Relaxed crystal structures

YInTe3 (R3m), relaxed in r2SCAN+rVV10:
{"group": "R3m", "cell": {"a": 4.413, "c": 31.409}, "sites": [["Y", "3a", 0, 0, 0], ["In", "3a", 0, 0, 0.1886], ["Te", "3a", 0, 0, 0.276], ["Te", "3a", 0, 0, 0.4819], ["Te", "3a", 0, 0, 0.7178]]}

ScInTe3 (R-3m), relaxed in r2SCAN+rVV10:
{"group": "R-3m", "cell": {"a": 4.287, "c": 63.355}, "sites": [["Sc", "6c", 0, 0, 0.049], ["In", "6c", 0, 0, 0.4518], ["Te", "6c", 0, 0, 0.409], ["Te", "6c", 0, 0, 0.8068], ["Te", "6c", 0, 0, 0.6928]]}

YInSe3 (R3m), relaxed in r2SCAN+D4:
{"group": "R3m", "cell": {"a": 4.146, "c": 29.115}, "sites": [["Y", "3a", 0, 0, 0], ["In", "3a", 0, 0, 0.1884], ["Se", "3a", 0, 0, 0.2755], ["Se", "3a", 0, 0, 0.4833], ["Se", "3a", 0, 0, 0.7151]]}

YInSe3 (Cmc21), relaxed in r2SCAN+rVV10:
{"group": "Cmc2_1", "cell": {"a": 4.161, "b": 20.709, "c": 6.783}, "sites": [["Y", "4a", 0, 0.1668, 0], ["In", "4a", 0, 0.3899, 0.0671], ["Se", "4a", 0, 0.0574, 0.7333], ["Se", "4a", 0, 0.2768, 0.2564], ["Se", "4a", 0, 0.3983, 0.6944]]}
